Relaxed structures from a DFT study of a free-standing (101) film of 8 cation layers cut from polar orthorhombic (Pca21) HfO2; polar axis c, with 5 H2O taken up on each face per 36 Å² cell

They can include metastable forms, forms that only their symmetry keeps from distorting, and reference structures, such as a clean host or a free molecule. Many lattices were held, and may come from another functional. Learned potentials proposed many of the starting structures, and made any amorphous part.

A film (20 H, 16 Hf and 42 O atoms), relaxed in r2SCAN+rVV10:
78
Lattice="5.0147 0 0 0 7.2581 0 0 0 35.2" pbc="T T F"
H 0.329 2.739 6.993
O 4.571 3.185 7.367
H 3.038 2.491 7.523
O 2.129 2.227 7.807
H 4.964 3.68 8.114
H 1.873 2.956 8.431
H 2.27 0.944 8.685
H 0.179 0.901 8.953
H 1.638 5.022 8.966
O 2.43 0.156 9.301
O 1.243 4.224 9.334
H 3.417 0.269 9.509
O 4.872 0.674 9.832
H 4.313 2.467 10.288
H 3.339 5.583 10.444
O 4.387 3.111 11.013
O 2.671 5.663 11.133
Hf 1.333 0.201 11.25
O 2.097 2.107 11.343
Hf 1.185 3.993 11.398
O 0.225 5.799 11.767
O 0.19 0.976 12.818
Hf 3.591 2.167 12.841
O 2.614 0.142 12.995
O 2.427 4.011 13.035
Hf 3.726 5.615 13.177
O 4.918 3.793 13.409
Hf 1.338 0.341 14.726
O 2.68 2.087 14.679
O 4.747 6.374 14.734
O 2.364 5.595 14.906
Hf 1.342 3.718 14.984
O 0.268 1.966 15.466
O 2.322 0.258 16.521
O 0.263 4.502 16.529
Hf 3.662 5.72 16.6
O 2.642 3.672 16.689
Hf 3.688 1.847 16.804
O 4.711 0.085 17.34
O 2.62 5.606 18.333
O 4.701 2.646 18.381
Hf 1.326 3.832 18.414
O 2.332 1.812 18.525
Hf 1.306 7.226 18.651
O 0.243 5.449 19.158
O 0.281 0.757 20.232
Hf 3.655 1.949 20.226
O 2.338 3.739 20.189
O 2.654 7.169 20.33
Hf 3.695 5.343 20.519
O 4.723 3.555 21.02
O 2.601 1.816 21.955
Hf 1.325 0.057 22.067
O 4.655 6.149 22.102
O 2.243 5.337 22.155
Hf 1.345 3.441 22.321
O 0.263 1.694 22.914
O 2.832 3.445 23.829
O 2.399 7.255 23.807
O 0.344 4.403 23.925
Hf 3.506 5.442 23.946
Hf 3.655 1.601 24.162
H 0.336 3.757 24.686
O 4.64 7.036 24.82
H 0.562 6.963 25.041
O 4.971 2.455 25.612
H 1.481 2.021 25.89
O 2.942 5.158 25.873
O 2.44 1.755 26.001
H 2.467 4.339 26.047
H 4.494 2.886 26.332
H 2.49 0.98 26.672
H 2.751 6.276 27.038
H 0.07 1.079 27.221
O 2.617 7.06 27.641
H 3.504 7.247 28.03
O 0.052 0.718 28.117
H 0.914 0.272 28.207

A film (20 H, 16 Hf and 42 O atoms), relaxed in r2SCAN+rVV10:
78
Lattice="5.0147 0 0 0 7.2581 0 0 0 35.9" pbc="T T F"
O 0.366 3.183 7.008
H 4.652 2.549 7.079
H 1.171 2.655 7.092
O 3.001 1.56 7.938
H 0.375 4.615 8.047
H 2.311 0.943 8.225
H 2.833 2.4 8.447
H 3.064 4.592 8.589
H 0.335 6.127 8.757
H 4.568 0.963 8.853
O 0.266 5.138 8.874
O 2.726 3.862 9.118
O 0.323 0.504 9.237
H 4.087 3.32 10.06
H 3.414 6.336 10.146
O 2.449 6.363 10.189
O 4.772 3.072 10.731
Hf 1.446 4.342 10.652
Hf 1.19 0.532 11.075
O 2.19 2.293 11.096
O 0.24 5.914 11.474
O 2.712 4.52 12.192
Hf 3.617 2.562 12.548
O 0.019 1.021 12.716
O 2.532 0.206 12.79
Hf 3.937 5.924 13.02
O 4.864 3.995 13.421
O 2.346 2.54 14.1
Hf 1.391 0.647 14.487
O 2.586 5.511 14.74
O 0.048 6.334 14.716
Hf 1.172 4.005 14.946
O 0.213 2.074 15.38
O 2.73 0.588 15.983
Hf 3.68 5.943 16.441
O 0.032 4.398 16.645
O 2.503 3.575 16.676
Hf 3.885 2.047 16.883
O 4.833 0.139 17.338
O 2.321 5.9 17.925
Hf 1.375 4.001 18.365
O 2.545 1.634 18.599
O 5.007 2.48 18.592
Hf 1.174 0.102 18.839
O 0.204 5.443 19.281
O 2.688 3.936 19.898
Hf 3.691 2.055 20.299
O 0.053 0.546 20.533
O 2.496 6.928 20.504
Hf 3.851 5.409 20.761
O 4.799 3.514 21.291
O 2.337 1.888 21.782
Hf 1.363 0.003 22.251
O 2.328 5.143 22.407
O 4.782 5.992 22.495
Hf 1.274 3.359 22.699
O 0.275 1.557 23.287
O 2.58 7.237 23.88
O 2.878 3.207 24.097
Hf 3.558 5.329 24.158
O 0.362 4.28 24.367
Hf 3.792 1.456 24.643
H 0.322 3.651 25.143
O 4.553 6.846 25.288
H 0.219 6.699 25.983
O 0.044 2.353 26.059
H 2.457 4.046 26.051
O 2.916 4.894 26.106
H 1.469 1.866 26.241
O 2.414 1.51 26.403
H 2.233 0.698 26.918
H 4.75 2.702 26.908
H 1.924 5.844 26.894
O 1.293 6.478 27.344
H 3.925 4.659 27.376
H 0.716 5.902 27.878
O 4.571 4.411 28.098
H 4.036 4.327 28.892
